Relaxed structures from a DFT study of the intrinsic stacking fault on (111) in a random zinc-blende Ga0.5In0.5Sb alloy

They can include metastable forms and reference structures, such as a clean host or a free molecule. Learned potentials proposed many of the starting structures, and made any amorphous part.

The alloy (36 Ga, 36 In and 72 Sb atoms), relaxed in r2SCAN:
144
Lattice="13.4599 -7.7711 0 0 15.5422 0 -2.2433 1.2952 22.0097" pbc="T T T"
In 6.721 -1.211 0.431
Ga 8.993 2.48 0.401
Ga -0.028 10.338 0.418
In 9.051 -5.135 0.502
Ga 11.209 -1.281 0.465
Ga 2.24 -1.246 0.466
Ga 4.476 2.567 0.48
In 0.032 2.669 0.527
Ga 2.212 6.437 0.487
In 6.726 6.39 0.471
In 11.247 6.415 0.487
In 4.4 10.38 0.465
Sb 8.981 2.43 3.104
Sb 0.004 10.347 3.086
Sb 11.05 -1.42 3.172
Sb 2.242 -1.11 3.183
Sb 4.383 2.586 3.185
Sb 2.248 6.324 3.157
Sb 9.113 -5.239 3.339
Sb 6.688 -1.148 3.262
Sb 6.916 6.505 3.291
Sb 11.27 6.581 3.306
Sb 4.518 10.379 3.272
Sb -0.026 2.645 3.369
Ga 8.947 -0.041 4.13
Ga 0.006 0.084 4.141
Ga 4.472 0.09 4.111
In 6.75 3.825 4.148
In 11.192 3.876 4.112
In -0.065 7.687 4.057
In 2.222 11.753 4.091
Ga 11.222 -3.894 4.219
In 6.816 -3.82 4.168
Ga 2.218 3.855 4.159
In 4.512 7.707 4.159
Ga 9.075 7.776 4.215
Sb 8.895 -0.067 6.83
Sb -0.084 0.092 6.814
Sb 4.573 0.131 6.785
Sb 2.24 4.012 6.848
Sb 11.209 -3.884 6.898
Sb 11.118 3.874 6.928
Sb -0.048 7.655 6.88
Sb 9.095 7.684 6.889
Sb 2.221 11.668 6.886
Sb 6.859 -3.836 6.971
Sb 6.761 3.871 6.981
Sb 4.533 7.65 6.971
Ga 11.197 -6.451 7.774
Ga 9.035 -2.574 7.804
In 4.514 -2.509 7.784
In 2.235 1.348 7.781
Ga 6.78 1.305 7.754
Ga 4.505 5.119 7.764
Ga -0.037 5.153 7.756
Ga 8.98 5.154 7.823
In 2.227 9.012 7.843
In 6.82 9.041 7.847
In 11.163 1.236 7.883
In -0.052 13.009 7.854
Sb 6.884 1.333 10.437
Sb -0.136 5.211 10.434
Sb 4.476 5.167 10.411
Sb 9.067 -2.632 10.488
Sb 9.119 5.087 10.502
Sb 11.125 8.988 10.478
Sb 4.399 -2.481 10.593
Sb 2.208 1.176 10.6
Sb 11.247 1.274 10.709
Sb 2.135 9.151 10.652
Sb 6.826 9.156 10.654
Sb 0.005 12.971 10.68
Ga 9.042 -5.15 11.445
In 4.525 2.542 11.44
Ga 9.034 2.566 11.439
In 2.182 6.447 11.431
In 6.8 6.437 11.399
Ga 11.227 6.465 11.395
In 6.779 -1.278 11.491
Ga 11.176 -1.31 11.451
In -0.072 2.591 11.485
Ga -0.037 10.42 11.518
Ga 2.22 14.227 11.54
In 4.471 10.43 11.579
Sb 8.967 -5.036 14.141
Sb 11.079 -1.341 14.135
Sb 8.954 2.46 14.126
Sb 11.218 6.502 14.05
Sb 2.36 -1.317 14.211
Sb 2.228 6.308 14.24
Sb 6.712 6.428 14.197
Sb 0.131 10.429 14.169
Sb 6.701 -1.247 14.321
Sb 4.369 2.505 14.266
Sb -0.065 2.728 14.32
Sb 4.509 10.491 14.406
In -0.053 7.747 15.043
Ga 6.776 -3.797 15.12
Ga 11.143 -3.82 15.119
In 0.039 0.014 15.106
Ga 8.937 -0.034 15.09
In 11.215 3.88 15.103
In 8.972 7.824 15.083
Ga 4.482 0.006 15.177
Ga 2.224 3.819 15.176
In 6.7 3.802 15.191
In 4.45 7.758 15.176
Ga 2.258 11.728 15.16
Sb 6.83 -3.839 17.783
Sb 11.093 -3.818 17.791
Sb 8.874 0.001 17.783
Sb -0.07 7.775 17.842
Sb 2.116 11.733 17.835
Sb 0.125 -0.026 17.928
Sb 4.492 0.141 17.861
Sb 2.339 3.805 17.851
Sb 11.209 4.007 17.947
Sb 9.017 7.61 17.897
Sb 6.768 3.854 18.01
Sb 4.475 7.582 17.979
In 4.491 -2.544 18.722
Ga 8.951 -2.512 18.722
In 6.763 9.039 18.739
In 11.248 -6.469 18.788
Ga 2.27 1.311 18.795
Ga 6.74 1.295 18.762
In 0.013 5.138 18.769
In 2.214 9.062 18.798
Ga -0.035 13.014 18.842
In 11.137 1.324 18.862
Ga 4.51 5.044 18.86
Ga 8.967 5.127 18.855
Sb 9.02 -2.443 21.426
Sb 4.475 -2.583 21.549
Sb 6.842 1.29 21.46
Sb 2.133 1.364 21.498
Sb 8.951 5.04 21.543
Sb 6.744 9.068 21.542
Sb -0.142 13.043 21.542
Sb -2.165 1.304 21.608
Sb 4.498 4.984 21.561
Sb 0.121 5.233 21.601
Sb 2.121 8.998 21.621
Sb 11.216 1.271 21.703

The alloy (36 Ga, 36 In and 72 Sb atoms), relaxed in r2SCAN:
144
Lattice="13.4599 -7.7711 0 0 15.5422 0 0 -2.5904 22.0087" pbc="T T T"
Ga 11.209 -1.402 0.443
Ga 4.465 2.539 0.433
In 8.972 2.503 0.409
In 6.642 6.465 0.447
In 8.984 -5.066 0.465
Ga 13.449 -5.119 0.502
In 2.32 -1.251 0.487
Ga 6.711 -1.288 0.456
Ga 2.205 6.438 0.467
In 11.265 6.484 0.52
In 0.028 10.335 0.46
Ga 4.447 10.432 0.522
Sb 11.201 -1.457 3.135
Sb 4.498 2.431 3.115
Sb 2.236 6.444 3.126
Sb 13.286 -5.282 3.199
Sb 6.621 -1.278 3.167
Sb 9.163 2.626 3.242
Sb 4.462 10.559 3.222
Sb 8.935 -5.034 3.289
Sb 2.239 -1.252 3.341
Sb 6.76 6.469 3.259
Sb 0.054 10.487 3.286
Sb 11.347 6.398 3.351
Ga 6.712 -3.777 4.102
In 8.978 -0.038 4.149
In 13.421 0.006 4.101
In 2.194 3.782 4.071
In 6.758 3.802 4.146
In 4.469 7.859 4.082
Ga 11.182 -3.921 4.17
Ga 0.013 -0.015 4.184
Ga 4.462 -0.024 4.152
Ga 11.312 3.878 4.218
In 9.049 7.823 4.169
Ga 2.235 11.751 4.168
Sb 6.815 -3.743 6.778
Sb 4.48 0.133 6.843
Sb 2.15 11.752 6.832
Sb 13.456 -7.773 6.876
Sb 11.135 -3.948 6.856
Sb 13.355 -0.002 6.921
Sb 2.203 3.764 6.89
Sb 11.334 3.789 6.891
Sb 4.47 7.783 6.879
Sb 8.999 -0.005 6.983
Sb 6.778 3.757 6.959
Sb 9.1 7.819 6.973
Ga 11.284 -6.465 7.796
Ga 9.017 -2.57 7.762
In 4.477 -2.529 7.775
Ga 6.744 1.235 7.77
Ga 2.202 1.263 7.761
Ga 11.22 1.267 7.838
In 4.478 5.127 7.839
In 9.061 5.151 7.841
Ga 13.429 5.21 7.776
In 6.757 9.158 7.777
In 13.412 -2.64 7.877
In 2.192 9.118 7.852
Sb 9.12 -2.543 10.444
Sb 2.104 1.327 10.438
Sb 6.714 1.287 10.415
Sb 11.315 -6.515 10.48
Sb 11.357 1.204 10.517
Sb 13.359 5.108 10.479
Sb 4.45 -2.702 10.593
Sb 4.382 5.268 10.647
Sb 9.07 5.264 10.649
Sb 6.639 9.186 10.585
Sb 0.028 5.165 10.705
Sb 2.244 9.084 10.678
In 6.762 -1.337 11.449
Ga 11.276 -1.321 11.447
In 9.036 2.548 11.419
In 4.422 2.566 11.435
Ga 11.278 6.514 11.444
Ga 0.012 10.354 11.398
In 9.026 -5.165 11.478
Ga 13.421 -5.188 11.453
In 2.168 -1.297 11.481
Ga 2.208 6.529 11.515
Ga 4.457 10.348 11.529
In 6.723 6.55 11.559
Sb 13.333 -5.222 14.14
Sb 11.202 -1.436 14.136
Sb 11.207 6.63 14.139
Sb 0.01 10.387 14.054
Sb 4.483 2.416 14.245
Sb 8.955 2.524 14.22
Sb 2.385 6.524 14.163
Sb 4.6 10.338 14.198
Sb 8.955 -5.147 14.308
Sb 6.61 -1.386 14.273
Sb 2.181 -1.17 14.313
Sb 6.772 6.599 14.382
Ga 13.395 -7.705 15.099
Ga 6.735 -3.895 15.145
Ga 11.18 -3.931 15.1
In 2.209 3.848 15.072
In 11.216 3.949 15.06
In 0.013 7.757 15.09
Ga 4.521 7.832 15.112
Ga 9.018 7.858 15.146
In 2.286 11.668 15.131
Ga 4.458 -0.072 15.181
In 8.944 -0.108 15.218
In 6.697 3.879 15.185
Sb 13.344 -7.704 17.765
Sb 11.11 -3.903 17.797
Sb 6.75 -3.764 17.822
Sb 4.388 7.839 17.775
Sb 9.06 7.82 17.821
Sb 4.565 -0.08 17.856
Sb 11.256 3.754 17.868
Sb 2.197 3.874 17.878
Sb 0.016 7.892 17.928
Sb 9.008 -0.056 18.042
Sb 6.713 3.725 17.991
Sb 2.381 11.637 17.959
Ga 11.212 -6.423 18.733
Ga 4.565 -2.585 18.778
Ga 8.967 -2.634 18.802
In 13.381 -2.567 18.83
In 2.235 1.233 18.828
Ga 6.736 1.179 18.824
Ga 11.227 1.266 18.772
In 4.457 5.215 18.837
In 9.011 5.155 18.79
Ga 2.265 9.101 18.793
In 6.709 9.121 18.757
In 0.027 12.972 18.784
Sb 11.329 -6.446 21.444
Sb 11.228 1.293 21.429
Sb 8.99 -2.792 21.517
Sb 4.616 -2.532 21.476
Sb 6.609 1.208 21.503
Sb 2.326 9.052 21.48
Sb 0.042 -2.431 21.603
Sb 8.958 5.215 21.602
Sb 6.602 9.132 21.602
Sb 13.417 -2.733 21.657
Sb 2.248 1.271 21.682
Sb 4.323 5.291 21.67

The alloy (36 Ga, 36 In and 72 Sb atoms), relaxed in r2SCAN:
144
Lattice="13.4599 -7.7711 0 0 15.5422 0 2.2433 1.2952 22.0121" pbc="T T T"
In 11.185 -1.241 0.444
Ga 8.953 2.569 0.43
Ga 4.449 10.339 0.447
In 8.919 10.397 0.438
In 2.297 14.194 0.434
In 13.48 -5.135 0.511
Ga 6.704 -1.232 0.463
Ga 13.48 2.515 0.455
In 4.548 2.62 0.508
Ga 6.701 6.427 0.455
In 11.217 6.396 0.484
Ga 2.257 6.509 0.528
Sb 13.468 2.454 3.144
Sb 6.738 6.312 3.132
Sb 4.478 10.343 3.11
Sb 6.713 -1.096 3.179
Sb 8.866 2.59 3.15
Sb 2.088 6.362 3.217
Sb 13.575 -5.236 3.346
Sb 11.161 -1.163 3.273
Sb 11.404 6.509 3.299
Sb 9.022 10.386 3.25
Sb 2.308 14.365 3.267
Sb 4.476 2.628 3.354
Ga 13.423 -0.036 4.133
Ga 8.95 0.099 4.097
In 4.443 7.682 4.076
In 8.994 7.713 4.141
In 2.222 11.674 4.126
In 6.715 11.756 4.063
In 11.295 -3.82 4.209
Ga 4.487 0.084 4.154
Ga 6.708 3.85 4.151
In 11.219 3.831 4.154
Ga 2.253 3.864 4.198
Ga 13.57 7.775 4.206
Sb 13.374 -0.067 6.833
Sb 4.397 0.092 6.823
Sb 9.055 0.14 6.774
Sb 6.726 4.012 6.843
Sb 2.238 3.879 6.885
Sb 4.448 7.654 6.894
Sb 13.589 7.681 6.883
Sb 2.147 11.654 6.937
Sb 6.712 11.671 6.866
Sb 11.343 -3.834 7.002
Sb 11.242 3.872 6.986
Sb 9.017 7.652 6.956
Ga 13.53 -2.575 7.804
In 8.992 -2.498 7.78
Ga 2.22 1.321 7.783
Ga 11.26 1.306 7.76
In 6.719 1.351 7.78
Ga 4.445 5.147 7.757
Ga 8.987 5.123 7.759
Ga 13.463 5.154 7.827
In 6.72 9.021 7.844
In 11.308 9.03 7.839
In 2.188 9.007 7.873
In 4.442 13.007 7.856
Sb 11.36 1.331 10.442
Sb 4.339 5.205 10.438
Sb 8.956 5.168 10.403
Sb 13.557 -2.635 10.49
Sb 2.145 1.221 10.486
Sb 13.599 5.086 10.507
Sb 8.878 -2.472 10.587
Sb 6.69 1.177 10.6
Sb 11.311 9.15 10.647
Sb 2.269 9.046 10.702
Sb 6.619 9.153 10.65
Sb 4.485 12.973 10.68
In 9.004 2.547 11.443
Ga 13.517 2.56 11.437
In 6.662 6.444 11.419
In 11.28 6.433 11.399
Ga 2.249 14.241 11.398
Ga 13.52 -5.15 11.456
Ga 6.699 -1.314 11.54
In 11.269 -1.286 11.488
In 4.414 2.587 11.498
Ga 2.199 6.468 11.461
Ga 4.447 10.422 11.513
In 8.961 10.435 11.556
Sb 13.446 2.452 14.125
Sb 2.112 6.44 14.148
Sb 2.25 14.288 14.055
Sb 13.452 -5.037 14.157
Sb 6.848 -1.322 14.209
Sb 6.726 6.298 14.227
Sb 11.2 6.422 14.195
Sb 4.623 10.432 14.162
Sb 11.204 -1.264 14.32
Sb 8.862 2.503 14.27
Sb 4.433 2.718 14.334
Sb 9.006 10.494 14.379
In 4.459 7.749 15.031
In 4.535 0.005 15.137
Ga 8.984 -0.008 15.141
Ga 13.421 -0.034 15.121
Ga 2.179 3.954 15.106
In 8.937 7.769 15.147
In 13.45 7.819 15.095
In 2.243 11.66 15.079
Ga 6.76 11.718 15.146
Ga 11.256 -3.807 15.152
Ga 6.718 3.818 15.194
In 11.196 3.797 15.192
Sb 11.285 -3.853 17.825
Sb 13.339 0.002 17.825
Sb 8.991 0.121 17.814
Sb 2.121 3.956 17.769
Sb 4.45 7.784 17.828
Sb 6.624 11.71 17.821
Sb 6.835 3.811 17.875
Sb 8.952 7.607 17.944
Sb 13.475 7.605 17.913
Sb 2.235 11.79 17.916
Sb 4.626 -0.05 17.964
Sb 11.261 3.858 18.01
Ga 13.429 -2.536 18.714
In 2.266 1.297 18.734
In 8.95 -2.526 18.778
Ga 6.803 1.291 18.766
Ga 11.178 1.308 18.785
Ga 9.018 5.091 18.829
In 4.492 5.151 18.759
In 11.224 9.022 18.808
In 2.187 9.106 18.796
Ga 4.475 12.954 18.831
Ga 13.464 5.116 18.873
In 6.713 9.064 18.857
Sb 13.446 -2.567 21.405
Sb 2.254 1.302 21.539
Sb 6.82 1.286 21.458
Sb 11.097 1.339 21.492
Sb 9.082 5.227 21.514
Sb 4.465 12.802 21.529
Sb 8.822 -2.496 21.625
Sb 13.483 5.002 21.569
Sb 4.528 5.319 21.587
Sb 11.106 9.002 21.627
Sb 2.348 9.082 21.617
Sb 6.735 9.056 21.704

The alloy (36 Ga, 36 In and 72 Sb atoms), relaxed in r2SCAN:
144
Lattice="13.4599 -7.7711 0 0 15.5422 0 0 -2.5904 22.0101" pbc="T T T"
In 9.006 -2.542 0.439
Ga 6.704 1.255 0.395
Ga 11.188 1.314 0.405
In 8.944 5.092 0.445
Ga 4.426 5.164 0.417
In 11.273 -6.387 0.47
Ga 4.496 -2.586 0.472
Ga 13.432 -2.537 0.451
In 2.32 1.277 0.473
Ga 2.203 9.087 0.467
In 6.652 9.094 0.495
In 0.048 12.885 0.464
Sb 13.323 -2.637 3.142
Sb 6.603 1.169 3.094
Sb 11.151 1.435 3.092
Sb 4.481 5.183 3.087
Sb 2.207 9.249 3.14
Sb 4.489 -2.588 3.21
Sb 11.405 -6.412 3.298
Sb 9.015 -2.707 3.272
Sb 2.253 1.11 3.297
Sb 9.105 5.128 3.277
Sb 6.776 9.216 3.302
Sb 0 12.971 3.309
Ga 6.735 -3.802 4.128
Ga 4.474 -0.066 4.141
In 8.958 -0.012 4.138
In 13.405 0.045 4.058
In 2.201 3.825 4.084
In 6.741 3.811 4.104
In 4.459 7.831 4.073
Ga 2.239 11.743 4.111
Ga 11.219 -3.917 4.196
Ga 0.032 -0.045 4.206
Ga 11.289 3.873 4.16
In 9.073 7.817 4.16
Sb 6.825 -3.753 6.812
Sb 4.482 0.109 6.847
Sb 2.16 11.74 6.8
Sb 13.456 -7.801 6.902
Sb 11.135 -3.95 6.886
Sb 13.354 0.01 6.896
Sb 2.192 3.768 6.912
Sb 6.768 3.754 6.936
Sb 11.339 3.777 6.859
Sb 4.472 7.752 6.884
Sb 8.996 0.013 6.985
Sb 9.112 7.806 6.974
Ga 11.287 -6.475 7.813
Ga 9.019 -2.557 7.776
In 4.474 -2.548 7.792
Ga 6.734 1.235 7.769
Ga 2.204 1.253 7.76
Ga 11.224 1.27 7.834
In 9.063 5.133 7.825
Ga 13.436 5.18 7.776
In 2.198 9.111 7.84
In 6.761 9.135 7.78
In 13.408 -2.622 7.887
In 4.477 5.107 7.865
Sb 2.103 1.322 10.442
Sb 6.706 1.288 10.413
Sb 11.315 -6.523 10.492
Sb 9.121 -2.537 10.457
Sb 11.361 1.202 10.512
Sb 13.362 5.093 10.479
Sb 4.446 -2.711 10.606
Sb 9.072 5.259 10.635
Sb 6.644 9.173 10.59
Sb 0.026 5.17 10.712
Sb 4.385 5.257 10.669
Sb 2.248 9.083 10.671
In 9.036 2.548 11.399
Ga 11.279 6.502 11.444
Ga 0.014 10.348 11.402
In 9.027 -5.163 11.483
Ga 13.419 -5.187 11.454
In 2.165 -1.301 11.489
In 6.756 -1.333 11.45
Ga 11.276 -1.314 11.458
In 4.418 2.555 11.457
Ga 2.21 6.533 11.513
Ga 4.463 10.337 11.534
In 6.729 6.54 11.569
Sb 13.323 -5.214 14.141
Sb 11.202 -1.415 14.146
Sb 11.208 6.624 14.14
Sb 0.009 10.393 14.057
Sb 8.948 2.541 14.195
Sb 2.385 6.54 14.16
Sb 4.612 10.338 14.203
Sb 8.96 -5.137 14.316
Sb 6.605 -1.373 14.275
Sb 2.181 -1.168 14.324
Sb 4.474 2.416 14.268
Sb 6.773 6.601 14.393
Ga 13.392 -7.702 15.1
Ga 6.743 -3.881 15.149
Ga 11.179 -3.909 15.113
In 2.196 3.863 15.057
In 11.208 3.941 15.068
In 0.018 7.77 15.101
Ga 4.522 7.833 15.126
Ga 9.023 7.861 15.143
In 2.294 11.661 15.123
Ga 4.455 -0.075 15.21
In 8.937 -0.08 15.203
In 6.697 3.878 15.191
Sb 13.34 -7.705 17.763
Sb 11.107 -3.872 17.814
Sb 6.761 -3.75 17.826
Sb 4.385 7.828 17.792
Sb 9.066 7.818 17.815
Sb 4.563 -0.095 17.892
Sb 11.235 3.735 17.879
Sb 2.177 3.889 17.858
Sb 0.02 7.897 17.94
Sb 2.385 11.612 17.949
Sb 8.996 -0.016 18.022
Sb 6.714 3.717 17.998
Ga 11.207 -6.402 18.709
In 6.716 9.127 18.722
In 0.025 12.949 18.727
Ga 4.557 -2.618 18.789
Ga 8.964 -2.567 18.797
Ga 11.226 1.247 18.799
In 2.231 1.254 18.799
In 4.453 5.19 18.823
In 9.001 5.159 18.799
Ga 2.267 9.092 18.829
In 13.385 -2.548 18.856
Ga 6.729 1.182 18.86
Sb 11.32 -6.363 21.389
Sb 4.592 -2.677 21.475
Sb 8.97 -2.472 21.494
Sb 6.571 1.21 21.535
Sb 11.239 1.193 21.453
Sb 2.38 8.998 21.513
Sb 6.657 9.141 21.545
Sb 0.035 12.936 21.521
Sb 2.192 1.387 21.628
Sb 4.344 5.125 21.642
Sb 8.969 5.196 21.602
Sb 13.429 -2.556 21.685

The alloy (36 Ga, 36 In and 72 Sb atoms), relaxed in r2SCAN:
144
Lattice="13.4599 -7.7711 0 0 15.5422 0 2.2433 1.2952 22.0089" pbc="T T T"
In 9.009 -2.504 0.419
Ga 11.207 1.26 0.434
In 8.903 5.079 0.424
In 0.052 12.897 0.41
Ga 4.492 12.983 0.394
In 11.274 -6.413 0.484
Ga 13.503 -2.521 0.456
In 2.322 1.31 0.492
Ga 6.733 1.287 0.459
Ga 4.428 5.119 0.466
Ga 2.19 9.035 0.479
In 6.643 9.054 0.466
Sb 11.221 1.194 3.136
Sb 4.438 13.129 3.087
Sb 13.617 -2.551 3.154
Sb 9.023 -2.443 3.245
Sb 6.732 1.288 3.198
Sb 4.48 5.004 3.164
Sb 13.404 5.317 3.228
Sb 2.108 9.043 3.16
Sb 2.254 1.319 3.327
Sb 8.828 5.055 3.252
Sb 11.349 9.042 3.31
Sb 6.708 9.086 3.266
Ga 13.425 -0.045 4.082
Ga 4.488 0.07 4.095
Ga 8.986 0.079 4.088
Ga 6.662 3.81 4.144
Ga 2.266 3.868 4.142
In 4.412 7.68 4.101
In 2.215 11.708 4.115
In 6.694 11.772 4.09
In 11.312 -3.814 4.165
In 11.198 3.836 4.175
In 8.998 7.719 4.171
Ga 13.536 7.788 4.194
Sb 13.364 -0.071 6.806
Sb 4.401 0.08 6.788
Sb 9.074 0.142 6.78
Sb 6.689 3.994 6.849
Sb 2.23 3.875 6.857
Sb 4.427 7.635 6.925
Sb 13.582 7.676 6.884
Sb 2.161 11.665 6.939
Sb 6.723 11.671 6.897
Sb 11.355 -3.834 6.975
Sb 11.243 3.879 7.011
Sb 9.026 7.646 6.99
Ga 13.532 -2.573 7.794
In 9.013 -2.497 7.789
Ga 2.225 1.314 7.76
In 6.717 1.331 7.778
Ga 11.27 1.309 7.769
Ga 4.425 5.13 7.78
Ga 8.966 5.108 7.764
Ga 13.473 5.156 7.84
In 6.712 9.008 7.849
In 2.17 9.012 7.869
In 11.316 9.04 7.851
In 4.454 13.013 7.872
Sb 11.371 1.333 10.45
Sb 8.946 5.163 10.409
Sb 13.559 -2.634 10.48
Sb 2.15 1.217 10.469
Sb 13.604 5.089 10.519
Sb 4.337 5.199 10.455
Sb 8.889 -2.478 10.597
Sb 6.692 1.169 10.597
Sb 2.262 9.05 10.7
Sb 6.623 9.15 10.658
Sb 11.318 9.156 10.654
Sb 4.492 12.975 10.693
Ga 13.53 -5.149 11.446
In 9.005 2.539 11.441
In 6.659 6.444 11.438
In 11.273 6.435 11.391
Ga 2.255 14.244 11.405
Ga 6.709 -1.317 11.548
In 11.274 -1.285 11.491
In 4.412 2.575 11.495
Ga 13.518 2.567 11.456
Ga 2.195 6.47 11.456
Ga 4.445 10.417 11.509
In 8.965 10.429 11.574
Sb 13.454 -5.038 14.145
Sb 13.442 2.461 14.145
Sb 2.1 6.439 14.14
Sb 2.254 14.283 14.061
Sb 6.855 -1.325 14.217
Sb 6.717 6.298 14.248
Sb 11.189 6.427 14.19
Sb 4.622 10.424 14.158
Sb 11.201 -1.259 14.322
Sb 8.852 2.5 14.265
Sb 4.42 2.706 14.328
Sb 9.017 10.484 14.4
In 4.44 7.745 15.036
In 4.542 -0.002 15.147
Ga 13.418 -0.031 15.121
Ga 2.174 3.955 15.101
In 13.45 7.818 15.079
In 2.254 11.657 15.096
Ga 6.763 11.71 15.135
Ga 11.273 -3.799 15.153
Ga 8.986 -0.001 15.161
Ga 6.701 3.806 15.181
In 11.179 3.806 15.191
In 8.934 7.76 15.186
Sb 11.326 -3.832 17.828
Sb 13.345 0.011 17.822
Sb 9.008 0.137 17.838
Sb 2.127 3.964 17.763
Sb 4.426 7.781 17.833
Sb 6.638 11.706 17.804
Sb 6.812 3.795 17.857
Sb 13.493 7.614 17.894
Sb 2.259 11.793 17.936
Sb 4.645 -0.048 17.976
Sb 11.24 3.881 18.009
Sb 8.962 7.605 17.993
In 8.97 -2.534 18.735
In 2.283 1.305 18.719
Ga 13.465 -2.511 18.754
Ga 6.813 1.294 18.8
Ga 11.206 1.338 18.787
In 4.49 5.147 18.763
Ga 8.965 5.067 18.837
Ga 13.465 5.123 18.833
In 11.255 9.043 18.786
In 2.17 9.111 18.819
In 6.696 9.06 18.832
Ga 4.513 12.96 18.839
Sb 13.589 -2.475 21.448
Sb 2.297 1.299 21.51
Sb 6.854 1.253 21.489
Sb 11.212 1.438 21.48
Sb 13.47 5.05 21.497
Sb 8.798 5.085 21.51
Sb 4.624 12.85 21.521
Sb 8.911 -2.531 21.557
Sb 4.456 5.271 21.586
Sb 2.217 9.087 21.639
Sb 11.219 9.068 21.584
Sb 6.576 8.965 21.655

The alloy (36 Ga, 36 In and 72 Sb atoms), relaxed in r2SCAN:
144
Lattice="13.4599 -7.7711 0 0 15.5422 0 -2.2433 1.2952 22.0098" pbc="T T T"
Ga 4.511 -2.565 0.401
In 9.031 -2.524 0.432
Ga 6.74 1.257 0.409
Ga 11.171 1.265 0.424
Ga 4.405 5.134 0.448
In 8.913 5.127 0.408
Ga 2.214 9.04 0.448
In 0.049 12.903 0.421
In 11.235 -6.399 0.498
In 2.328 1.31 0.527
Ga -0.001 5.195 0.464
In 6.673 9.044 0.519
Sb 4.523 -2.443 3.097
Sb 6.76 1.179 3.122
Sb 11.07 1.265 3.119
Sb 4.357 5.059 3.135
Sb 2.219 9.093 3.112
Sb -0.017 5 3.163
Sb 8.921 5.316 3.23
Sb -0.037 13.125 3.241
Sb 11.217 -6.429 3.339
Sb 9.161 -2.543 3.265
Sb 6.855 9.03 3.333
Sb 2.258 1.288 3.37
In -0.064 7.695 4.047
In 6.794 -3.803 4.12
Ga 4.533 0.045 4.09
Ga 8.953 -0.029 4.118
In 6.703 3.836 4.145
Ga 2.198 3.852 4.139
In 11.173 3.908 4.13
In 4.48 7.711 4.118
In 2.255 11.743 4.078
Ga 11.257 -3.906 4.207
Ga -0.022 0.087 4.164
Ga 9.05 7.787 4.204
Sb 8.884 -0.057 6.831
Sb -0.099 0.09 6.842
Sb 4.609 0.113 6.783
Sb 2.215 4.017 6.846
Sb 11.217 -3.897 6.902
Sb 6.859 -3.831 6.943
Sb 4.523 7.642 6.947
Sb -0.053 7.65 6.884
Sb 9.097 7.675 6.893
Sb 2.263 11.653 6.886
Sb 6.743 3.88 6.99
Sb 11.12 3.885 6.95
Ga 11.186 -6.455 7.803
Ga 9.036 -2.573 7.786
In 4.534 -2.512 7.813
In 2.25 1.34 7.754
Ga 6.782 1.315 7.776
Ga 4.483 5.12 7.767
Ga -0.047 5.153 7.779
Ga 8.973 5.153 7.84
In 6.812 9.041 7.818
In 11.159 1.239 7.881
In 2.227 8.999 7.85
In -0.025 12.994 7.85
Sb 4.464 5.172 10.412
Sb 9.068 -2.634 10.475
Sb 6.883 1.344 10.454
Sb 9.113 5.09 10.518
Sb -0.144 5.211 10.453
Sb 11.117 8.987 10.497
Sb 4.402 -2.478 10.614
Sb 2.215 1.175 10.58
Sb 6.823 9.158 10.628
Sb 11.241 1.277 10.708
Sb 2.134 9.147 10.658
Sb 0.01 12.968 10.678
Ga 9.031 -5.148 11.445
In 4.518 2.548 11.448
In 2.176 6.446 11.448
In 6.791 6.444 11.393
Ga 11.233 6.462 11.403
In 6.791 -1.276 11.488
Ga 11.168 -1.304 11.455
In -0.064 2.58 11.484
Ga 9.036 2.57 11.457
Ga -0.038 10.418 11.517
Ga 2.218 14.233 11.541
In 4.477 10.424 11.571
Sb 8.965 -5.039 14.14
Sb 11.08 -1.334 14.14
Sb 8.962 2.464 14.146
Sb 11.234 6.499 14.061
Sb 2.366 -1.32 14.211
Sb 6.713 6.43 14.191
Sb 0.141 10.423 14.166
Sb 6.718 -1.251 14.317
Sb 4.369 2.503 14.273
Sb -0.057 2.708 14.319
Sb 2.231 6.299 14.257
Sb 4.53 10.482 14.395
Ga 6.781 -3.793 15.134
Ga 11.151 -3.822 15.088
In 0.051 0.003 15.146
Ga 8.939 -0.029 15.114
In 11.232 3.879 15.114
In -0.046 7.746 15.054
In 8.976 7.819 15.077
Ga 2.28 11.715 15.134
Ga 4.497 -0.004 15.158
Ga 2.218 3.808 15.192
In 6.696 3.809 15.195
In 4.452 7.757 15.181
Sb 11.095 -3.814 17.75
Sb 6.825 -3.826 17.801
Sb 8.862 0.011 17.812
Sb 4.507 0.127 17.836
Sb 2.145 11.714 17.803
Sb 2.321 3.796 17.87
Sb 9.009 7.614 17.892
Sb -0.067 7.786 17.855
Sb 0.137 -0.041 17.975
Sb 6.746 3.877 18.016
Sb 11.226 4.01 17.956
Sb 4.47 7.598 17.984
Ga 8.969 -2.518 18.715
In 6.761 9.051 18.739
In 11.242 -6.457 18.751
In 4.48 -2.54 18.751
Ga 2.311 1.289 18.795
Ga 6.714 1.322 18.766
In -0.009 5.143 18.765
Ga 8.973 5.124 18.835
In 2.219 9.068 18.825
Ga 0.019 12.969 18.84
In 11.134 1.33 18.865
Ga 4.476 5.067 18.859
Sb 9.088 -2.494 21.4
Sb 11.257 -6.455 21.549
Sb 2.354 1.245 21.481
Sb 6.726 1.408 21.451
Sb 4.316 5.089 21.537
Sb 8.979 5.057 21.498
Sb 6.729 9.088 21.53
Sb 0.139 12.863 21.519
Sb 4.439 -2.546 21.579
Sb -0.046 5.262 21.588
Sb 2.117 8.978 21.646
Sb 11.18 1.298 21.695
